Relaxed surfaces of Co2AsGe (Pmn21)

Miller indices refer to the conventional cell with roughly a = 3.5 Å, b = 5.2 Å, c = 5.9 Å. A slab's termination, or an adsorbate's site, needn't be the most stable one. Unless it was free, the lattice is the bulk crystal's, which may come from another functional.

A (101) slab (6 As, 12 Co and 6 Ge atoms), relaxed in RPBE with the first 12 atoms held:
24
Lattice="5.2886 0 0 0 6.8773 0 0 0 21.994" pbc="T T F"
Ge 2.978 1.236 5.928
Ge 2.311 4.675 5.928
Co 1.296 2.668 6.711
Co 3.992 6.107 6.711
Co 3.932 3.228 6.903
Co 1.357 6.666 6.903
As 5 1.234 7.693
As 0.289 4.672 7.693
Ge 2.38 2.962 8.749
Ge 2.908 6.4 8.749
Co 1.285 0.998 9.608
Co 4.004 4.437 9.608
Co 3.977 1.462 9.849
Co 1.312 4.901 9.849
As 0.267 2.945 10.684
As 5.021 6.384 10.684
Ge 2.344 1.284 11.813
Ge 2.945 4.722 11.813
Co 4.065 2.714 12.516
Co 1.223 6.153 12.516
Co 1.28 3.308 12.704
Co 4.008 6.746 12.704
As 0.355 1.286 13.65
As 4.934 4.724 13.65

A (101) slab (6 As, 12 Co and 6 Ge atoms), relaxed in RPBE with the first 12 atoms held:
24
Lattice="5.2886 0 0 0 6.8773 0 0 0 21.994" pbc="T T F"
As 0.36 1.279 5.804
As 4.929 4.717 5.804
Co 1.29 3.303 6.727
Co 3.998 6.741 6.727
Co 4.069 2.711 6.936
Co 1.22 6.149 6.936
Ge 2.349 1.276 7.663
Ge 2.94 4.715 7.663
As 0.308 2.952 8.749
As 4.981 6.39 8.749
Co 3.984 1.504 9.592
Co 1.304 4.943 9.592
Co 1.28 1.026 9.83
Co 4.009 4.465 9.83
Ge 2.412 2.978 10.681
Ge 2.876 6.417 10.681
As 4.998 1.234 11.781
As 0.291 4.673 11.781
Co 3.932 3.231 12.552
Co 1.356 6.669 12.552
Co 1.306 2.671 12.724
Co 3.982 6.11 12.724
Ge 2.975 1.237 13.526
Ge 2.314 4.676 13.526

A (101) slab with H added as an adsorbate (12 As, 24 Co, 12 Ge and 1 H atoms), relaxed in RPBE with the first 24 atoms held:
49
Lattice="5.2886 6.8773 0 -5.2886 6.8773 0 0 0 21.994" pbc="T T F"
As 0.36 1.279 5.804
As -0.36 4.717 5.804
As 0.36 8.156 5.804
As -0.36 11.595 5.804
Co 1.29 3.303 6.727
Co -1.29 6.741 6.727
Co 3.998 6.741 6.727
Co 1.29 10.18 6.727
Co -1.22 2.711 6.936
Co -4.069 6.149 6.936
Co 1.22 6.149 6.936
Co -1.22 9.588 6.936
Ge -2.349 4.715 7.663
Ge 2.94 4.715 7.663
Ge -2.94 8.154 7.663
Ge 2.349 8.154 7.663
As 0.308 2.952 8.749
As -0.308 6.39 8.749
As 0.308 9.829 8.749
As -0.308 13.268 8.749
Co 1.304 4.943 9.592
Co -1.304 8.381 9.592
Co 3.984 8.381 9.592
Co 1.304 11.82 9.592
Co -1.277 4.462 9.845
Co -4.01 7.905 9.833
Co 1.281 7.909 9.838
Co -1.286 11.342 9.838
Ge -2.416 6.417 10.689
Ge 2.869 6.415 10.689
Ge -2.893 9.854 10.705
Ge 2.428 9.851 10.701
As -0.278 1.221 11.75
As 0.281 4.705 11.751
As -0.298 8.124 11.787
As 0.291 11.535 11.781
Co -3.94 6.649 12.56
Co 1.347 6.677 12.558
Co -1.386 10.118 12.553
Co -1.283 3.206 12.687
Co -1.314 6.135 12.735
Co 3.99 6.112 12.725
Co 1.327 9.541 12.731
Co 1.26 2.71 12.834
Ge -2.964 4.67 13.537
Ge 2.314 4.706 13.543
Ge -2.345 8.125 13.54
Ge 2.964 8.089 13.543
H -0.088 2.981 13.796

A (101) slab with H added as an adsorbate (12 As, 24 Co, 12 Ge and 1 H atoms), relaxed in RPBE with the first 24 atoms held:
49
Lattice="5.2886 6.8773 0 -5.2886 6.8773 0 0 0 21.994" pbc="T T F"
Ge -2.978 4.675 5.928
Ge 2.311 4.675 5.928
Ge -2.311 8.113 5.928
Ge 2.978 8.113 5.928
Co 1.296 2.668 6.711
Co -1.296 6.107 6.711
Co 3.992 6.107 6.711
Co 1.296 9.546 6.711
Co -1.357 3.228 6.903
Co -3.932 6.666 6.903
Co 1.357 6.666 6.903
Co -1.357 10.105 6.903
As -0.289 1.234 7.693
As 0.289 4.672 7.693
As -0.289 8.111 7.693
As 0.289 11.55 7.693
Ge -2.38 6.4 8.749
Ge 2.908 6.4 8.749
Ge -2.908 9.839 8.749
Ge 2.38 9.839 8.749
Co -1.285 4.437 9.608
Co -4.004 7.875 9.608
Co 1.285 7.875 9.608
Co -1.285 11.314 9.608
Co 1.306 4.904 9.857
Co -1.31 8.341 9.854
Co 3.98 8.337 9.852
Co 1.313 11.783 9.861
As 0.258 2.948 10.69
As -0.285 6.384 10.701
As 0.268 9.822 10.692
As -0.264 13.264 10.691
Ge -2.353 4.673 11.774
Ge 2.94 4.744 11.818
Ge 2.354 8.137 11.818
Ge -2.932 8.193 11.776
Co -1.225 2.704 12.529
Co 1.18 6.147 12.526
Co -1.224 9.613 12.524
Co -3.979 6.179 12.598
Co 1.291 3.304 12.706
Co 4.056 6.75 12.723
Co 1.277 10.157 12.722
Co -1.337 6.709 12.789
H -2.748 6.399 13.639
As 0.352 1.321 13.687
As -0.349 4.679 13.669
As 0.331 8.149 13.652
As -0.337 11.607 13.658

A (101) slab with H added as an adsorbate (12 As, 24 Co, 12 Ge and 1 H atoms), relaxed in RPBE with the first 24 atoms held:
49
Lattice="5.2886 6.8773 0 -5.2886 6.8773 0 0 0 21.994" pbc="T T F"
As 0.36 1.279 5.804
As -0.36 4.717 5.804
As 0.36 8.156 5.804
As -0.36 11.595 5.804
Co 1.29 3.303 6.727
Co -1.29 6.741 6.727
Co 3.998 6.741 6.727
Co 1.29 10.18 6.727
Co -1.22 2.711 6.936
Co -4.069 6.149 6.936
Co 1.22 6.149 6.936
Co -1.22 9.588 6.936
Ge -2.349 4.715 7.663
Ge 2.94 4.715 7.663
Ge -2.94 8.154 7.663
Ge 2.349 8.154 7.663
As 0.308 2.952 8.749
As -0.308 6.39 8.749
As 0.308 9.829 8.749
As -0.308 13.268 8.749
Co 1.304 4.943 9.592
Co -1.304 8.381 9.592
Co 3.984 8.381 9.592
Co 1.304 11.82 9.592
Co -1.277 4.465 9.833
Co -4.014 7.908 9.826
Co 1.276 7.909 9.835
Co -1.275 11.352 9.823
Ge -2.417 6.418 10.663
Ge 2.874 6.421 10.677
Ge -2.872 9.861 10.657
Ge 2.411 9.856 10.681
As -0.286 1.22 11.786
As 0.31 4.643 11.781
As -0.328 8.1 11.841
As 0.302 11.556 11.775
Co -1.358 3.217 12.549
Co 1.349 6.651 12.539
Co -1.353 10.125 12.489
Co -3.914 6.666 12.554
Co 1.324 2.644 12.696
Co -1.296 6.074 12.658
Co 3.977 6.097 12.715
Co 1.3 9.543 12.717
Ge 2.329 4.633 13.526
Ge -2.967 4.683 13.519
Ge 2.965 8.098 13.505
Ge -2.335 8.1 13.651
H -1.859 8.099 15.14

A (101) slab with O added as an adsorbate (12 As, 24 Co, 12 Ge and 1 O atoms), relaxed in RPBE with the first 24 atoms held:
49
Lattice="5.2886 6.8773 0 -5.2886 6.8773 0 0 0 21.994" pbc="T T F"
As 0.36 1.279 5.804
As -0.36 4.717 5.804
As 0.36 8.156 5.804
As -0.36 11.595 5.804
Co 1.29 3.303 6.727
Co -1.29 6.741 6.727
Co 3.998 6.741 6.727
Co 1.29 10.18 6.727
Co -1.22 2.711 6.936
Co -4.069 6.149 6.936
Co 1.22 6.149 6.936
Co -1.22 9.588 6.936
Ge -2.349 4.715 7.663
Ge 2.94 4.715 7.663
Ge -2.94 8.154 7.663
Ge 2.349 8.154 7.663
As 0.308 2.952 8.749
As -0.308 6.39 8.749
As 0.308 9.829 8.749
As -0.308 13.268 8.749
Co 1.304 4.943 9.592
Co -1.304 8.381 9.592
Co 3.984 8.381 9.592
Co 1.304 11.82 9.592
Co -1.275 4.47 9.845
Co -4.011 7.897 9.841
Co 1.278 7.906 9.834
Co -1.273 11.347 9.839
Ge -2.413 6.421 10.721
Ge 2.87 6.412 10.675
Ge -2.86 9.854 10.726
Ge 2.412 9.862 10.687
As -0.325 1.231 11.729
As 0.319 4.633 11.787
As -0.312 8.108 11.761
As 0.296 11.567 11.793
Co 1.359 6.652 12.539
Co -1.358 3.211 12.552
Co -3.923 6.691 12.623
Co -1.327 10.091 12.604
Co -1.264 6.11 12.732
Co 3.975 6.125 12.713
Co 1.303 9.564 12.731
Co 1.325 2.654 12.78
Ge -2.924 4.689 13.525
Ge 2.346 4.656 13.541
Ge 2.963 8.111 13.52
O -3.725 8.061 13.965
Ge -1.83 8.113 14.031

A (101) slab with O added as an adsorbate (12 As, 24 Co, 12 Ge and 1 O atoms), relaxed in RPBE with the first 24 atoms held:
49
Lattice="5.2886 6.8773 0 -5.2886 6.8773 0 0 0 21.994" pbc="T T F"
As 0.36 1.279 5.804
As -0.36 4.717 5.804
As 0.36 8.156 5.804
As -0.36 11.595 5.804
Co 1.29 3.303 6.727
Co -1.29 6.741 6.727
Co 3.998 6.741 6.727
Co 1.29 10.18 6.727
Co -1.22 2.711 6.936
Co -4.069 6.149 6.936
Co 1.22 6.149 6.936
Co -1.22 9.588 6.936
Ge -2.349 4.715 7.663
Ge 2.94 4.715 7.663
Ge -2.94 8.154 7.663
Ge 2.349 8.154 7.663
As 0.308 2.952 8.749
As -0.308 6.39 8.749
As 0.308 9.829 8.749
As -0.308 13.268 8.749
Co 1.304 4.943 9.592
Co -1.304 8.381 9.592
Co 3.984 8.381 9.592
Co 1.304 11.82 9.592
Co -1.288 11.326 9.801
Co -1.286 4.476 9.852
Co -4.022 7.914 9.866
Co 1.301 7.896 9.854
Ge -2.406 6.425 10.68
Ge -2.885 9.866 10.679
Ge 2.426 9.851 10.709
Ge 2.927 6.401 10.764
As 0.244 11.512 11.656
As -0.329 1.365 11.752
As 0.255 4.708 11.818
As -0.299 8.066 11.795
Co -4.038 6.734 12.458
Co -1.355 10.074 12.517
Co -1.414 3.28 12.632
Co 1.41 6.687 12.572
Co 1.323 2.731 12.738
Co 1.269 9.566 12.719
Co -1.416 6.086 12.776
Co 4.165 6.14 13.02
Ge 2.373 4.705 13.518
Ge -2.344 8.106 13.544
Ge 2.96 8.162 13.594
Ge -3.192 4.742 13.673
O 0.574 12.823 14.083

A (101) slab (12 As, 24 Co and 12 Ge atoms), relaxed in RPBE with the first 24 atoms held:
48
Lattice="5.2886 6.8773 0 -5.2886 6.8773 0 0 0 21.994" pbc="T T F"
As 0.36 1.279 5.804
As -0.36 4.717 5.804
As 0.36 8.156 5.804
As -0.36 11.595 5.804
Co 1.29 3.303 6.727
Co -1.29 6.741 6.727
Co 3.998 6.741 6.727
Co 1.29 10.18 6.727
Co -1.22 2.711 6.936
Co -4.069 6.149 6.936
Co 1.22 6.149 6.936
Co -1.22 9.588 6.936
Ge -2.349 4.715 7.663
Ge 2.94 4.715 7.663
Ge -2.94 8.154 7.663
Ge 2.349 8.154 7.663
As 0.308 2.952 8.749
As -0.308 6.39 8.749
As 0.308 9.829 8.749
As -0.308 13.268 8.749
Co 1.304 4.943 9.592
Co -1.304 8.381 9.592
Co 3.984 8.381 9.592
Co 1.304 11.82 9.592
Co -1.279 4.466 9.831
Co -4.009 7.904 9.83
Co 1.28 7.903 9.83
Co -1.279 11.343 9.831
Ge -2.413 6.417 10.684
Ge 2.877 6.417 10.682
Ge -2.875 9.855 10.681
Ge 2.413 9.855 10.683
As -0.288 1.232 11.779
As 0.292 4.671 11.781
As -0.288 8.109 11.78
As 0.292 11.548 11.78
Co -1.355 3.229 12.551
Co -3.933 6.667 12.554
Co 1.359 6.667 12.554
Co -1.353 10.104 12.55
Co 1.307 2.667 12.722
Co -1.303 6.108 12.724
Co 3.984 6.106 12.723
Co 1.308 9.546 12.725
Ge -2.973 4.673 13.527
Ge 2.316 4.672 13.527
Ge -2.312 8.112 13.529
Ge 2.978 8.112 13.525
